Relaxed structures: Fm-3m Pd(100) on Fm-3m BaS(100)

5 cells of Pd(100) on 2 of BaS(100), with [031] along [001]; the film is strained by +3.7% and +3.7% in the plane and −5.8% along its normal. The learned potential PET-MAD placed the film on the substrate, for up to three pairs of terminations. DFT then relaxed up to 6 Å on each side of the interface, with the rest of the substrate held and the rest of the film rigid, and the same atoms of each slab alone.

The interface (Ba12Pd30S12), relaxed in r2SCAN+rVV10:
54
Lattice="4.517 4.517 0 -4.517 4.517 0 0 0 40.96" pbc="T T F"
S 0.002 0.002 6.802
Ba -2.255 2.259 6.796
S 0.002 4.519 6.802
Ba -2.255 6.776 6.796
Ba 0.004 0.004 9.936
S -2.257 2.264 9.928
S 2.26 2.264 9.928
Ba 0.004 4.521 9.936
S 0 0 13.145
Ba -2.259 2.259 13.145
Ba 2.259 2.259 13.145
S 0 4.517 13.145
Ba 0 0 16.339
S -2.259 2.259 16.339
S 2.259 2.259 16.339
Ba 0 4.517 16.339
Ba 2.254 2.259 19.549
S -0.005 4.517 19.483
S 4.512 4.517 19.486
Ba 2.254 6.776 19.548
Ba -0.011 4.518 22.625
Ba 4.508 4.517 22.632
S 2.246 2.26 22.876
S 2.248 6.777 22.876
Pd 0.888 2.655 24.971
Pd -1.887 3.615 24.969
Pd 1.845 5.432 24.97
Pd -0.93 6.388 24.968
Pd 4.494 4.523 25.349
Pd -0.021 4.523 26.831
Pd -0.921 1.9 26.935
Pd 2.602 3.622 26.935
Pd -2.645 5.421 26.934
Pd 0.878 7.147 26.934
Pd 0.878 2.717 28.747
Pd -1.827 3.622 28.747
Pd 4.495 4.522 28.704
Pd 1.783 5.423 28.747
Pd -0.922 6.327 28.747
Pd -0.925 1.812 30.544
Pd 2.688 3.619 30.544
Pd -0.022 4.522 30.544
Pd -2.732 5.426 30.544
Pd 0.882 7.232 30.544
Pd 0.882 2.716 32.359
Pd -1.828 3.62 32.359
Pd 4.496 4.523 32.359
Pd 1.786 5.427 32.359
Pd -0.925 6.33 32.359
Pd -0.923 1.813 34.164
Pd 2.691 3.62 34.164
Pd -0.019 4.523 34.164
Pd -2.73 5.426 34.164
Pd 0.884 7.233 34.164

The strained slab of Fm-3m Pd(100) alone (Pd30), relaxed in r2SCAN+rVV10:
30
Lattice="4.517 4.517 0 -4.517 4.517 0 0 0 22.4" pbc="T T F"
Pd 0.881 2.716 6.69
Pd -1.83 3.62 6.69
Pd 4.494 4.523 6.689
Pd 1.785 5.427 6.69
Pd -0.927 6.331 6.69
Pd -0.927 1.813 8.499
Pd 2.686 3.62 8.499
Pd -0.024 4.523 8.498
Pd -2.734 5.426 8.499
Pd 0.879 7.233 8.499
Pd 0.878 2.716 10.303
Pd -1.832 3.619 10.303
Pd 4.492 4.522 10.303
Pd 1.782 5.426 10.303
Pd -0.928 6.329 10.303
Pd -0.929 1.812 12.11
Pd 2.685 3.619 12.11
Pd -0.025 4.522 12.11
Pd -2.735 5.425 12.11
Pd 0.878 7.232 12.11
Pd 0.879 2.716 13.925
Pd -1.831 3.619 13.925
Pd 4.492 4.523 13.925
Pd 1.782 5.426 13.925
Pd -0.928 6.33 13.925
Pd -0.926 1.812 15.73
Pd 2.687 3.619 15.73
Pd -0.023 4.523 15.73
Pd -2.733 5.426 15.73
Pd 0.881 7.233 15.73
